Relaxed structures: I4/mmm In(101) on P4/mbm V3B2(201)

10 cells of In(101) on 2 of V3B2(201), with [1-3-1] along [010]; the film is strained by −0.2% and −0.8% in the plane and +1.0% along its normal. The learned potential PET-MAD placed the film on the substrate, for up to three pairs of terminations. DFT then relaxed up to 6 Å on each side of the interface, with the rest of the substrate held and the rest of the film rigid, and the same atoms of each slab alone.

The interface (B48In50V72), relaxed in r2SCAN+rVV10:
170
Lattice="5.6981 0 0 0 16.5564 0 0 0 38.4" pbc="T T F"
B 2.177 2.188 7.268
B 0.673 6.328 7.269
B 2.177 10.467 7.268
B 0.673 14.607 7.269
V 1.088 0.287 7.472
V 1.763 4.426 7.471
V 1.088 8.565 7.472
V 1.763 12.704 7.471
V 0.043 2.614 7.621
V 2.804 6.752 7.622
V 0.043 10.892 7.621
V 2.804 15.031 7.622
V 3.809 0.863 8.018
B 3.49 3.068 7.975
V 4.736 5.003 8.019
B 5.056 7.209 7.976
V 3.809 9.141 8.018
B 3.49 11.347 7.975
V 4.736 13.281 8.019
B 5.056 15.487 7.976
B 0.621 4.132 9.275
B 2.229 8.27 9.275
B 0.621 12.41 9.275
B 2.229 16.548 9.275
V 1.838 2.246 9.471
V 1.01 6.385 9.471
V 1.838 10.525 9.471
V 1.01 14.663 9.471
V 5.696 0.453 9.684
V 2.852 4.592 9.684
V 5.696 8.731 9.684
V 2.852 12.87 9.684
V 4.674 2.784 9.995
V 3.873 6.923 9.994
V 4.674 11.062 9.995
V 3.873 15.201 9.994
B 3.483 0.875 10.181
B 5.063 5.014 10.181
B 3.483 9.154 10.181
B 5.063 13.292 10.181
B 0.627 1.96 11.322
B 2.223 6.099 11.322
B 0.627 10.239 11.322
B 2.223 14.377 11.322
V 1.834 0.047 11.495
V 1.015 4.186 11.495
V 1.834 8.325 11.495
V 1.015 12.464 11.495
V 2.852 2.399 11.783
V 5.696 6.537 11.783
V 2.852 10.677 11.783
V 5.696 14.816 11.783
V 4.681 0.606 12.069
V 3.866 4.745 12.069
V 4.681 8.884 12.069
V 3.866 13.024 12.069
B 5.066 2.83 12.232
B 3.481 6.969 12.232
B 5.066 11.108 12.232
B 3.481 15.247 12.232
B 2.214 3.92 13.384
B 0.633 8.06 13.389
B 2.215 12.2 13.394
B 0.63 16.337 13.393
V 1.837 6.149 13.544
V 1.007 2.009 13.55
V 1.01 10.288 13.553
V 1.835 14.428 13.557
V 2.845 0.213 13.844
V 5.694 4.354 13.833
V 2.848 8.495 13.838
V -0.001 12.634 13.845
V 3.857 2.568 14.13
V 4.682 6.709 14.127
V 3.86 10.847 14.128
V 4.684 14.987 14.139
B 5.063 0.654 14.303
B 3.474 4.796 14.292
B 5.069 8.932 14.298
B 3.477 13.071 14.304
B 2.206 1.741 15.447
B 0.629 5.882 15.424
B 2.216 10.015 15.45
B 0.633 14.158 15.465
V 1.819 3.967 15.614
V 1.03 8.104 15.629
V 1.82 12.243 15.637
V 1.016 16.384 15.633
V 5.687 2.165 15.932
V 2.85 6.31 15.922
V 0.005 10.442 15.925
V 2.843 14.582 15.938
V 3.853 0.377 16.18
V 4.674 4.516 16.154
V 3.869 8.646 16.163
V 4.687 12.793 16.171
B 3.468 10.901 16.342
B 3.461 2.629 16.352
B 5.073 6.766 16.355
B 5.076 15.038 16.371
V 1.865 1.777 17.617
B 0.622 3.679 17.554
V 0.971 5.893 17.564
B 2.222 7.81 17.591
V 1.893 10.031 17.637
B 0.627 11.95 17.595
B 2.202 16.102 17.58
V 0.978 14.178 17.657
V 2.852 4.174 18.004
V 5.652 0.012 18.062
V 0.005 8.262 18.075
V 4.627 10.591 18.125
V 2.866 12.395 18.065
V 4.595 2.358 18.193
V 3.942 6.463 18.21
V 3.883 14.732 18.172
B 3.51 0.432 18.338
B 5.051 4.578 18.311
B 3.518 8.683 18.329
B 5.034 12.806 18.344
In 1.166 3.284 20.025
In 1.824 0.107 20.143
In 1.554 6.647 20.121
In 0.621 10.17 20.275
In 5.413 14.45 20.351
In 3.372 10.839 20.509
In 2.496 13.685 20.546
In 4.061 4.327 20.556
In 4.59 0.985 20.664
In 4.35 7.788 20.651
In 0.838 4.103 22.991
In 0.823 7.431 23.094
In 3.464 15.607 23.085
In 0.818 0.788 23.194
In 3.651 2.456 23.209
In 3.693 5.802 23.174
In 3.465 9.174 23.176
In 0.608 10.749 23.165
In 3.439 12.352 23.23
In 0.589 13.899 23.151
In 0.691 0.846 26.199
In 3.54 2.502 26.199
In 0.691 4.158 26.199
In 3.54 5.813 26.199
In 0.691 7.469 26.199
In 3.54 9.125 26.199
In 0.691 10.78 26.199
In 3.54 12.436 26.199
In 0.691 14.091 26.199
In 3.54 15.747 26.199
In 2.603 0.873 28.859
In 5.452 2.529 28.859
In 2.603 4.184 28.859
In 5.452 5.84 28.859
In 2.603 7.496 28.859
In 5.452 9.151 28.859
In 2.603 10.807 28.859
In 5.452 12.463 28.859
In 2.603 14.118 28.859
In 5.452 15.774 28.859
In 4.517 0.881 31.579
In 1.668 2.536 31.579
In 4.517 4.192 31.579
In 1.668 5.847 31.579
In 4.517 7.503 31.579
In 1.668 9.159 31.579
In 4.517 10.814 31.579
In 1.668 12.47 31.579
In 4.517 14.126 31.579
In 1.668 15.781 31.579

The strained slab of I4/mmm In(101) alone (In50), relaxed in r2SCAN+rVV10:
50
Lattice="5.6981 0 0 0 16.5564 0 0 0 24" pbc="T T F"
In 4.234 0.902 6.515
In 1.387 2.552 6.511
In 4.235 4.212 6.513
In 1.385 5.865 6.518
In 4.232 7.524 6.519
In 1.383 9.177 6.516
In 4.233 10.837 6.513
In 1.383 12.489 6.51
In 4.233 14.148 6.513
In 1.384 15.799 6.516
In 0.435 0.901 9.297
In 3.282 2.56 9.296
In 0.433 4.21 9.296
In 3.283 5.871 9.298
In 0.432 7.524 9.299
In 3.279 9.185 9.297
In 0.429 10.837 9.296
In 3.28 12.495 9.295
In 0.433 14.145 9.296
In 3.284 15.805 9.297
In 2.404 0.933 11.991
In 5.253 2.589 11.991
In 2.404 4.244 11.991
In 5.253 5.9 11.991
In 2.404 7.556 11.991
In 5.253 9.211 11.991
In 2.404 10.867 11.991
In 5.253 12.523 11.991
In 2.404 14.178 11.991
In 5.253 15.834 11.991
In 4.317 0.96 14.652
In 1.468 2.615 14.652
In 4.317 4.271 14.652
In 1.468 5.927 14.652
In 4.317 7.582 14.652
In 1.468 9.238 14.652
In 4.317 10.893 14.652
In 1.468 12.549 14.652
In 4.317 14.205 14.652
In 1.468 15.86 14.652
In 0.532 0.967 17.372
In 3.381 2.623 17.372
In 0.532 4.278 17.372
In 3.381 5.934 17.372
In 0.532 7.59 17.372
In 3.381 9.245 17.372
In 0.532 10.901 17.372
In 3.381 12.557 17.372
In 0.532 14.212 17.372
In 3.381 15.868 17.372
